Relaxed surfaces of Mg3Se2S (Cmc21)

Miller indices refer to the conventional cell with roughly a = 12.5 Å, b = 7.2 Å, c = 6.7 Å. A slab's termination, or an adsorbate's site, needn't be the most stable one. Unless it was free, the lattice is the bulk crystal's, which may come from another functional.

A (100) slab (12 Mg, 4 S and 8 Se atoms), relaxed in r2SCAN:
24
Lattice="6.6882 0 0 0 7.1965 0 0 0 24.674" pbc="T T F"
Se 5.912 1.323 7.005
Se 2.568 5.874 7.005
Mg 3.532 0.898 7.606
Mg 0.188 6.298 7.606
Mg 0.029 2.485 9.114
Mg 3.373 4.712 9.114
S 2.512 2.396 9.232
S 5.856 4.8 9.232
Se 5.841 1.219 11.221
Se 2.497 5.978 11.221
Mg 3.253 1.249 11.284
Mg 6.597 5.947 11.284
Mg 6.597 2.349 13.39
Mg 3.253 4.847 13.39
Se 2.497 2.38 13.453
Se 5.841 4.817 13.453
S 5.856 1.202 15.442
S 2.512 5.995 15.442
Mg 3.373 1.114 15.56
Mg 0.029 6.083 15.56
Mg 0.188 2.7 17.068
Mg 3.532 4.496 17.068
Se 2.568 2.276 17.669
Se 5.912 4.921 17.669

A (110) slab (12 Mg, 4 S and 8 Se atoms), relaxed in r2SCAN with the first 8 atoms held:
24
Lattice="6.6882 0 0 0 7.2034 0 0 0 24.7787" pbc="T T F"
Mg 6.664 1.247 11.249
Se 2.553 1.219 11.291
Se 5.897 5.998 11.342
Mg 3.32 5.97 11.384
Se 5.897 2.434 13.397
Mg 3.32 2.484 13.394
S 2.555 4.82 13.417
Mg 0.092 4.847 13.464
Se 5.966 5.911 7.009
S 2.594 1.268 7.146
Mg 3.586 6.37 7.548
Mg 0.309 0.894 7.616
Mg 3.417 2.369 9.122
S 5.899 2.373 9.205
Mg 6.633 4.739 9.169
Se 2.545 4.788 9.239
Mg 6.627 1.126 15.541
Se 2.538 1.178 15.457
Mg 3.408 5.947 15.468
S 5.897 5.963 15.461
Mg 0.219 4.491 17.115
Mg 3.566 2.688 17.214
Se 5.96 2.265 17.718
Se 2.606 4.934 17.662

A (310) slab (18 Mg, 6 S and 12 Se atoms), relaxed in r2SCAN:
36
Lattice="6.6882 0 0 0 12.4687 0 0 0 22.8809" pbc="T T F"
Se 2.624 4.159 6.999
Se 2.605 12.455 7.054
S 2.571 8.347 7.186
Mg 0.277 4.167 7.668
Mg 0.34 8.395 7.833
Mg 0.276 12.401 7.801
Mg 3.225 6.287 8.245
Mg 3.344 10.354 8.269
Mg 3.217 2.086 8.353
Se 5.838 2.079 8.526
Se 5.829 6.268 8.477
S 5.842 10.384 8.515
Se 2.452 10.412 10.748
S 2.477 2.11 10.767
Se 2.464 6.194 10.767
Mg 6.557 10.405 10.895
Mg 0.018 2.16 10.974
Mg 6.578 6.161 10.968
Mg 3.234 0.085 11.913
Mg 3.362 4.086 11.907
Mg 3.213 8.31 11.986
Se 5.808 0.052 12.114
S 5.821 4.136 12.114
Se 5.796 8.303 12.133
Se 2.494 4.168 14.355
S 2.498 8.331 14.366
Se 2.485 12.447 14.404
Mg 6.561 4.161 14.528
Mg 0 8.361 14.612
Mg 6.569 12.428 14.636
Mg 3.684 10.32 15.048
Mg 3.62 6.313 15.08
Mg 3.621 2.079 15.213
S 5.915 10.368 15.695
Se 5.949 6.26 15.827
Se 5.968 2.088 15.882

A (010) slab (18 Mg, 6 S and 12 Se atoms), relaxed in r2SCAN:
36
Lattice="6.6882 0 0 0 12.4805 0 0 0 22.8759" pbc="T T F"
S 5.927 0 7.135
Se 5.949 4.19 7.058
Se 5.949 8.291 7.058
Mg 3.677 0 7.697
Mg 3.616 4.23 7.791
Mg 3.616 8.25 7.791
Mg 6.566 2.037 8.25
Mg 6.566 10.443 8.25
Mg 6.682 6.24 8.376
Se 2.482 2.076 8.474
Se 2.482 10.404 8.474
S 2.51 6.24 8.553
S 5.815 6.24 10.748
Se 5.813 2.069 10.774
Se 5.813 10.411 10.774
Mg 3.348 6.24 10.889
Mg 3.238 2.013 10.964
Mg 3.238 10.467 10.964
Mg 6.582 4.227 11.912
Mg 6.582 8.254 11.912
Mg 0.004 0 11.987
S 2.471 0 12.128
Se 2.468 4.171 12.101
Se 2.468 8.309 12.101
S 5.854 0 14.323
Se 5.826 4.164 14.402
Se 5.826 8.317 14.402
Mg 3.338 0 14.5
Mg 3.222 4.203 14.626
Mg 3.222 8.278 14.626
Mg 0.271 2.01 15.085
Mg 0.271 10.47 15.085
Mg 0.333 6.24 15.179
S 2.582 6.24 15.741
Se 2.605 2.05 15.818
Se 2.605 10.43 15.818
